Computed properties of MgCuSbBr (P4/mmm)

MgCuSbBr was built from MgCuAsBr (P4/mmm; itself a randomly generated crystal) by replacing As by Sb.

How was it computed?
VASP relaxed the cell in PBE, with PBE PAW potentials (Mg, Cu, Br, Sb), a 500 eV cutoff, Gaussian smearing of 0.1 eV. A copy was also relaxed with the machine-learned potential PET-OMat-S.

Computing times, on virtual CPUs of a shared server
Method | k-points | One run
PBE (VASP) | 10×10×7 | 66 s on 1 CPU
PET-OMat-S | n/a | under 1 s on 1 CPU
One run is the wall time to compute the 4-atom cell from scratch, at fixed geometry with those k-points, plus any analysis of its bands, orbitals and charges, which differs between methods.

A machine-learned potential finds that this structure, once disturbed, distorts and gains at least 188 meV per atom. The density of states is a broadened average over interpolated bands, and can be 20% or more from the value at the Fermi level itself. The formation energy's elemental references include the Br2 molecule. The Fermi velocity is from interpolated bands, which at times puts it 10 to 20% too low.

Where are the atoms?
The crystal is tetragonal (P4/mmm). Its primitive cell in extended XYZ format, in Å:
4
Lattice="4.1849 0 0 0 4.1849 0 0 0 5.3516" pbc="T T T"
Mg 0 0 0
Cu 2.092 2.092 2.676
Sb 2.092 2.092 0
Br 0 0 2.676

What does the calculation predict?
Formation energy (eV/atom): PBE gives −0.204, PET-OMat-S gives −0.226
Volume per atom (Å³): PBE gives 23.43, PET-OMat-S gives 23.25
Density of states at E_F (states/eV per atom): PBE gives 0.61
Highest phonon at Γ (cm⁻¹): PET-OMat-S gives 207
Mean Fermi velocity (10⁵ m/s): PBE gives 4.4

It has no band gap in PBE, and the states at the Fermi level are mainly Sb p and Cu d. Local-orbital LDA in the program SIESTA disagrees on the volume per atom, giving 21.56 Å³.

What is known of its stability?
At 0 K, local-orbital LDA in the program SIESTA finds it unstable, with imaginary vibration at the zone centre (down to 54i cm⁻¹).